Relaxed structures: CdTe/InSb on In0.75Al0.25Sb(110)

Each layer is strained to the substrate's lattice, and an alloy is one quasirandom cell.

Bulk CdTe, strained in its (110) plane (CdTe), relaxed in r2SCAN+rVV10:
{"group": "Imm2", "cell": {"a": 4.551, "b": 4.682, "c": 6.436}, "sites": [["Cd", "2a", 0, 0, 0.003], ["Te", "2b", 0, 0.5, 0.247]]}

A superlattice of the two layers (8 Cd, 8 In, 8 Sb and 8 Te atoms), relaxed in r2SCAN:
32
Lattice="4.5509 0 0 0 6.436 0 0 0 37.3756" pbc="T T T"
Cd 0 0.013 1.123
Te 2.275 4.755 1.178
Te 0 1.511 3.521
Cd 2.275 3.157 3.517
Te 2.276 4.747 5.845
Cd 0 6.396 5.864
Te 0 1.537 8.199
Cd 2.275 3.185 8.191
Te 2.275 4.755 10.529
Cd 0 6.403 10.537
Te 0 1.529 12.883
Cd 2.275 3.178 12.864
Te 2.275 4.729 15.207
Cd 0 6.375 15.211
Te 0 1.537 17.55
Cd 2.275 3.231 17.604
Sb 2.275 4.833 19.861
In 0 0.001 19.968
Sb 0 1.681 22.223
In 2.275 3.318 22.223
In 0 0.082 24.548
Sb 2.275 4.882 24.562
Sb 0 1.66 26.882
In 2.275 3.296 26.89
In 0 0.078 29.213
Sb 2.275 4.878 29.221
Sb 0 1.664 31.541
In 2.275 3.3 31.555
In 0 0.1 33.88
Sb 2.276 4.899 33.88
In 2.276 3.219 36.135
Sb 0 1.615 36.243
